Relaxed crystal structures

Dy2CoGa8 (P4/mmm), relaxed in r2SCAN:
{"group": "P4/mmm", "cell": {"a": 4.195, "c": 10.987}, "sites": [["Dy", "2g", 0, 0, 0.3058], ["Co", "1a", 0, 0, 0], ["Ga", "2e", 0, 0.5, 0.5], ["Ga", "2h", 0.5, 0.5, 0.3027], ["Ga", "4i", 0, 0.5, 0.1157]]}

U2RhGa8 (P4/mmm), relaxed in r2SCAN:
{"group": "P4/mmm", "cell": {"a": 4.277, "c": 11.147}, "sites": [["U", "2g", 0, 0, 0.3089], ["Rh", "1a", 0, 0, 0], ["Ga", "2e", 0, 0.5, 0.5], ["Ga", "2h", 0.5, 0.5, 0.3056], ["Ga", "4i", 0, 0.5, 0.1214]]}

Sc4Ni2Ga16H (I4mm), no spin, relaxed in r2SCAN:
{"group": "I4mm", "cell": {"a": 5.819, "c": 21.363}, "sites": [["Ni", "4b", 0, 0.5, 0], ["Sc", "4b", 0, 0.5, 0.1564], ["Sc", "4b", 0, 0.5, 0.8462], ["Ga", "2a", 0, 0, 0.1618], ["Ga", "2a", 0, 0, 0.8515], ["Ga", "2a", 0, 0, 0.6524], ["Ga", "2a", 0, 0, 0.346], ["Ga", "8c", 0.2365, 0.2365, 0.0618], ["Ga", "8c", 0.2544, 0.2544, 0.9389], ["Ga", "8c", 0.2548, 0.2548, 0.2522], ["H", "2a", 0, 0, 0.0457]]}

Hf2CoGa8 (P4/mmm), relaxed in BEEF-vdW:
{"group": "P4/mmm", "cell": {"a": 4.156, "c": 10.735}, "sites": [["Hf", "2g", 0, 0, 0.3099], ["Co", "1a", 0, 0, 0], ["Ga", "2e", 0, 0.5, 0.5], ["Ga", "2h", 0.5, 0.5, 0.3095], ["Ga", "4i", 0, 0.5, 0.1219]]}

Ti4Co2Ga16H (I4mm), no spin, relaxed in r2SCAN:
{"group": "I4mm", "cell": {"a": 5.662, "c": 20.89}, "sites": [["Co", "4b", 0, 0.5, 0], ["Ti", "4b", 0, 0.5, 0.1571], ["Ti", "4b", 0, 0.5, 0.8448], ["Ga", "2a", 0, 0, 0.1598], ["Ga", "2a", 0, 0, 0.8465], ["Ga", "2a", 0, 0, 0.6563], ["Ga", "2a", 0, 0, 0.3455], ["Ga", "8c", 0.2427, 0.2427, 0.063], ["Ga", "8c", 0.2501, 0.2501, 0.9378], ["Ga", "8c", 0.2532, 0.2532, 0.252], ["H", "2a", 0, 0, 0.053]]}

Ti2RhGa8 (P4/mmm), relaxed in r2SCAN:
{"group": "P4/mmm", "cell": {"a": 4.064, "c": 10.485}, "sites": [["Ti", "2g", 0, 0, 0.3195], ["Rh", "1a", 0, 0, 0], ["Ga", "2e", 0, 0.5, 0.5], ["Ga", "2h", 0.5, 0.5, 0.3134], ["Ga", "4i", 0, 0.5, 0.1358]]}

Hf2IrGa8 (P4/mmm), relaxed in r2SCAN:
{"group": "P4/mmm", "cell": {"a": 4.179, "c": 10.622}, "sites": [["Hf", "2g", 0, 0, 0.3139], ["Ir", "1a", 0, 0, 0], ["Ga", "2e", 0, 0.5, 0.5], ["Ga", "2h", 0.5, 0.5, 0.3116], ["Ga", "4i", 0, 0.5, 0.1302]]}

Hf4Ir2Ga16H (I4mm), no spin, relaxed in r2SCAN:
{"group": "I4mm", "cell": {"a": 5.936, "c": 21.225}, "sites": [["Ir", "4b", 0, 0.5, 0], ["Hf", "4b", 0, 0.5, 0.1581], ["Hf", "4b", 0, 0.5, 0.8445], ["Ga", "2a", 0, 0, 0.1586], ["Ga", "2a", 0, 0, 0.845], ["Ga", "2a", 0, 0, 0.6569], ["Ga", "2a", 0, 0, 0.3434], ["Ga", "8c", 0.2401, 0.2401, 0.0648], ["Ga", "8c", 0.2488, 0.2488, 0.9355], ["Ga", "8c", 0.2565, 0.2565, 0.252], ["H", "2a", 0, 0, 0.0599]]}

Ti2IrGa8 (P4/mmm), relaxed in r2SCAN:
{"group": "P4/mmm", "cell": {"a": 4.092, "c": 10.452}, "sites": [["Ti", "2g", 0, 0, 0.3185], ["Ir", "1a", 0, 0, 0], ["Ga", "2e", 0, 0.5, 0.5], ["Ga", "2h", 0.5, 0.5, 0.3145], ["Ga", "4i", 0, 0.5, 0.1366]]}

Ti4Rh2Ga16H (I4mm), no spin, relaxed in r2SCAN:
{"group": "I4mm", "cell": {"a": 5.776, "c": 20.981}, "sites": [["Rh", "4b", 0, 0.5, 0], ["Ti", "4b", 0, 0.5, 0.1601], ["Ti", "4b", 0, 0.5, 0.8425], ["Ga", "2a", 0, 0, 0.1605], ["Ga", "2a", 0, 0, 0.844], ["Ga", "2a", 0, 0, 0.6581], ["Ga", "2a", 0, 0, 0.3431], ["Ga", "8c", 0.243, 0.243, 0.0675], ["Ga", "8c", 0.2492, 0.2492, 0.933], ["Ga", "8c", 0.2546, 0.2546, 0.2521], ["H", "2a", 0, 0, 0.0608]]}
